Relaxed structures: InP/Zn0.875Mg0.125S0.3125Te0.6875 on InP(110)

Each layer is strained to the substrate's lattice, and an alloy is one quasirandom cell.

A superlattice of the two layers (In32Mg4P32S10Te22Zn28), relaxed in r2SCAN:
128
Lattice="8.3226 0 0 0 11.77 0 0 0 33.3812" pbc="T T T"
P 2.07 4.427 0.948
P 6.257 4.416 0.956
P 2.053 10.164 0.968
P 6.274 10.166 0.985
In 8.321 5.874 1.084
In 0.003 11.636 1.146
In 4.163 11.587 1.091
In 4.168 5.816 1.199
In 2.08 2.913 3.016
In 6.246 2.909 3.021
P 0.003 1.439 3.127
P 4.161 1.419 3.078
P 0 7.353 3.135
In 2.081 8.814 3.117
In 6.244 8.817 3.133
P 4.164 7.354 3.197
P 2.085 4.355 5.148
P 6.239 4.357 5.142
In 0.001 5.827 5.18
In 4.162 5.835 5.231
P 2.084 10.287 5.194
P 6.24 10.291 5.207
In 0.003 11.756 5.227
In 4.16 11.768 5.201
In 6.244 2.918 7.247
P 0.002 1.453 7.305
P 4.16 1.456 7.282
In 2.079 2.924 7.263
P 0.001 7.312 7.259
P 4.161 7.319 7.296
In 2.079 8.793 7.257
In 6.244 8.792 7.269
P 6.245 4.381 9.334
P 2.079 10.274 9.332
P 6.244 10.278 9.341
P 2.079 4.376 9.365
In 4.161 5.849 9.375
In 0.001 5.856 9.355
In 0.002 11.748 9.387
In 4.16 11.745 9.356
In 6.246 2.907 11.411
P 4.167 7.343 11.435
P 8.318 7.338 11.429
In 2.078 8.801 11.402
In 6.245 8.821 11.422
P 4.167 1.428 11.45
P 8.319 1.42 11.495
In 2.079 2.895 11.45
P 2.082 4.418 13.506
P 6.241 4.406 13.471
In 4.163 5.88 13.516
In 8.322 5.874 13.518
P 6.24 10.249 13.536
P 2.083 10.268 13.485
In 0.005 11.732 13.614
In 4.158 11.742 13.555
In 6.246 2.836 15.46
In 2.082 8.722 15.482
In 6.246 8.659 15.529
P 4.13 1.471 15.611
In 2.07 2.936 15.561
P 0.025 1.466 15.686
P 0.035 7.248 15.661
P 4.13 7.238 15.661
Zn 0.185 5.849 17.527
Zn 3.961 5.8 17.5
Zn 4.136 0.248 17.575
S 2.047 4.379 17.736
Te 6.271 10.513 17.68
Zn 0.024 0.387 17.753
Te 6.263 4.447 17.754
Te 2.047 10.437 17.757
Te 4.062 7.177 19.711
S 0.041 1.656 19.797
Te 4.15 1.66 19.821
Te 0.061 7.163 19.817
Zn 2.059 8.803 19.799
Mg 6.222 8.782 19.763
Zn 1.929 3.128 19.851
Zn 6.436 3.02 19.978
Zn 0.034 0.229 21.691
Zn 4.128 0.053 21.892
S 1.95 4.394 21.915
S 6.39 4.405 21.907
Mg 4.159 5.502 21.873
Te 2.021 10.317 21.889
Te 6.299 10.381 21.946
Zn 0.03 5.78 22.051
Zn 6.285 3.087 23.842
Te 0.044 1.584 23.949
Te 4.122 1.659 23.938
Zn 2.036 3.221 23.982
S 0.029 7.251 23.962
Te 4.146 7.314 23.961
Zn 1.893 8.718 23.974
Zn 6.441 8.695 23.994
Zn 0.145 5.887 25.91
Zn 4.143 0.113 26.04
S 2.005 4.425 26.041
Zn 3.963 5.732 26.036
Te 6.295 10.409 26.013
Te 6.274 4.446 26.076
Te 2.029 10.339 26.08
Zn 0.021 0.256 26.223
S 0.039 1.655 28.144
Zn 1.918 3.133 28.138
Te 4.145 1.657 28.181
Te 0.061 7.193 28.187
Te 4.057 7.187 28.169
Zn 2.062 8.828 28.205
Mg 6.213 8.795 28.18
Zn 6.438 3.025 28.314
Zn 0.031 0.244 30.031
S 1.94 4.36 30.234
Zn 4.133 0.058 30.257
S 6.391 4.379 30.287
Mg 4.154 5.462 30.277
Te 2.016 10.338 30.3
Te 6.306 10.409 30.348
Zn 0.026 5.773 30.399
Te 0.011 1.601 32.273
Te 4.155 1.654 32.308
Zn 2.046 3.227 32.328
Zn 6.28 3.209 32.342
S 0.001 7.312 32.287
Te 4.169 7.394 32.267
Zn 1.89 8.788 32.461
Zn 6.44 8.803 32.471
